Relaxed structures: Fm-3m Ag(100) on P4mm PbTiO3(100)

2 cells of Ag(100) on 1 of PbTiO3(100), with [010] along [010]; the film is strained by +1.2% and −4.6% in the plane and +2.6% along its normal. The learned potential PET-MAD placed the film on the substrate, for up to three pairs of terminations. DFT then relaxed up to 6 Å on each side of the interface, with the rest of the substrate held and the rest of the film rigid, and the same atoms of each slab alone.

The strained slab of Fm-3m Ag(100) alone (Ag12), relaxed in r2SCAN+rVV10:
12
Lattice="3.8953 0 0 0 4.1329 0 0 0 24" pbc="T T F"
Ag 1.951 0.315 6.788
Ag 0.004 2.382 6.788
Ag 0.005 0.315 8.853
Ag 1.952 2.381 8.853
Ag 1.955 0.315 10.951
Ag 0.007 2.381 10.951
Ag 0.009 0.316 13.048
Ag 1.957 2.382 13.048
Ag 1.951 0.311 15.148
Ag 0.003 2.377 15.148
Ag 0.002 0.312 17.212
Ag 1.95 2.379 17.212

The interface (Ag12O15Pb5Ti5), relaxed in r2SCAN+rVV10:
37
Lattice="3.8953 0 0 0 4.1329 0 0 0 44.8" pbc="T T F"
O 0.003 2.51 7.103
O 1.948 0.468 7.213
Ti 1.946 2.236 7.292
Pb 0 0.076 8.956
O 1.948 2.512 9.101
O 1.946 0.462 11.067
Ti 1.941 2.227 11.087
O 0.001 2.549 11.064
Pb 0 0.016 13
O 1.948 2.542 13
O 1.948 0.443 14.948
Ti 1.948 2.231 14.948
O 0 2.542 14.948
Pb 0 0.016 16.896
O 1.948 2.542 16.896
O 1.948 0.443 18.843
Ti 1.948 2.231 18.843
O 0 2.542 18.843
Pb 0 0 20.756
O 1.948 2.554 20.779
O 0 2.554 22.728
O 1.947 0.441 22.755
Ti 1.948 2.224 22.765
O 1.947 2.598 24.64
Pb 0.001 4.037 24.59
Ag 1.944 2.575 27.189
Ag 3.892 0.529 27.414
Ag 1.944 0.53 29.395
Ag 3.892 2.597 29.36
Ag 3.892 0.537 31.463
Ag 1.944 2.603 31.456
Ag 1.945 0.539 33.553
Ag 3.892 2.605 33.553
Ag 3.886 0.533 35.652
Ag 1.939 2.6 35.652
Ag 1.938 0.535 37.716
Ag 3.885 2.602 37.716
